Relaxed surfaces of Ru2MnGe (Fm-3m)

Miller indices refer to the conventional cell with roughly a = 6.0 Å. A slab's termination, or an adsorbate's site, needn't be the most stable one. Unless it was free, the lattice is the bulk crystal's, which may come from another functional.

A (110) slab with H added as an adsorbate (8 Ge, 1 H, 8 Mn and 16 Ru atoms), relaxed in RPBE with the first 16 atoms held:
33
Lattice="7.3969 0 0 2.4656 6.976 0 0 0 20.8259" pbc="T T F"
Mn 3.698 0 5.897
Ge 6.164 1.744 5.882
Mn 1.233 3.488 5.897
Ge 3.698 5.232 5.882
Ru 1.221 0.854 6.084
Ru 3.71 2.634 6.084
Ru 6.153 4.342 6.084
Ru 8.641 6.122 6.084
Mn 0 0 8.088
Ru 4.941 0.874 8.116
Ge 2.466 1.744 8.109
Ru 7.387 2.614 8.116
Mn 4.931 3.488 8.088
Ru 2.475 4.362 8.116
Ge 7.397 5.232 8.109
Ru 4.922 6.102 8.116
Mn 3.702 0.001 10.231
Ru 1.245 0.872 10.207
Ge 6.165 1.743 10.223
Ru 3.69 2.617 10.211
Mn 8.628 3.485 10.23
Ru 6.169 4.365 10.211
Ge 3.698 5.235 10.222
Ru 8.625 6.095 10.207
Ru 4.911 0.84 12.234
Ru 7.423 2.639 12.234
Ru 2.453 4.355 12.272
Ru 4.938 6.122 12.273
Ge 2.473 1.746 12.448
Ge 7.395 5.226 12.448
Mn 7.39 0.008 12.454
Mn 4.943 3.477 12.465
H 3.902 4.941 13.288

A (110) slab with S added as an adsorbate (8 Ge, 8 Mn, 16 Ru and 1 S atoms, net moment 0.8 μB), relaxed in RPBE with the first 16 atoms held:
33
Lattice="7.3969 0 0 2.4656 6.976 0 0 0 20.8259" pbc="T T F"
Mn 3.698 0 5.897
Ge 6.164 1.744 5.882
Mn 1.233 3.488 5.897
Ge 3.698 5.232 5.882
Ru 1.221 0.854 6.084
Ru 3.71 2.634 6.084
Ru 6.153 4.342 6.084
Ru 8.641 6.122 6.084
Mn 0 0 8.088
Ru 4.941 0.874 8.116
Ge 2.466 1.744 8.109
Ru 7.387 2.614 8.116
Mn 4.931 3.488 8.088
Ru 2.475 4.362 8.116
Ge 7.397 5.232 8.109
Ru 4.922 6.102 8.116
Mn 3.725 0.019 10.213
Ru 1.25 0.859 10.21
Ge 6.161 1.745 10.22
Ru 3.684 2.636 10.227
Mn 8.605 3.472 10.218
Ru 6.149 4.38 10.235
Ge 3.692 5.242 10.213
Ru 8.637 6.077 10.216
Ru 4.916 0.842 12.236
Ru 7.423 2.626 12.237
Ru 2.497 4.355 12.287
Ru 4.933 6.062 12.284
Ge 2.461 1.709 12.42
Ge 7.429 5.224 12.431
Mn 7.391 0.008 12.488
Mn 4.966 3.432 12.491
S 3.99 4.815 14.025

A (110) slab (8 Ge, 8 Mn and 16 Ru atoms), relaxed in RPBE with the first 16 atoms held:
32
Lattice="7.3969 0 0 2.4656 6.976 0 0 0 20.8259" pbc="T T F"
Mn 3.698 0 5.897
Ge 6.164 1.744 5.882
Mn 1.233 3.488 5.897
Ge 3.698 5.232 5.882
Ru 1.221 0.854 6.084
Ru 3.71 2.634 6.084
Ru 6.153 4.342 6.084
Ru 8.641 6.122 6.084
Mn 0 0 8.088
Ru 4.941 0.874 8.116
Ge 2.466 1.744 8.109
Ru 7.387 2.614 8.116
Mn 4.931 3.488 8.088
Ru 2.475 4.362 8.116
Ge 7.397 5.232 8.109
Ru 4.922 6.102 8.116
Mn 3.699 0 10.237
Ru 1.244 0.876 10.21
Ge 6.164 1.744 10.217
Ru 3.687 2.612 10.21
Mn 1.233 3.488 10.238
Ru 6.175 4.364 10.21
Ge 3.699 5.232 10.216
Ru 8.619 6.1 10.21
Ru 4.92 0.855 12.241
Ru 7.41 2.631 12.241
Ru 2.455 4.344 12.24
Ru 4.943 6.12 12.24
Ge 2.466 1.743 12.446
Mn 4.932 3.488 12.429
Ge 7.398 5.231 12.446
Mn 2.466 6.975 12.429
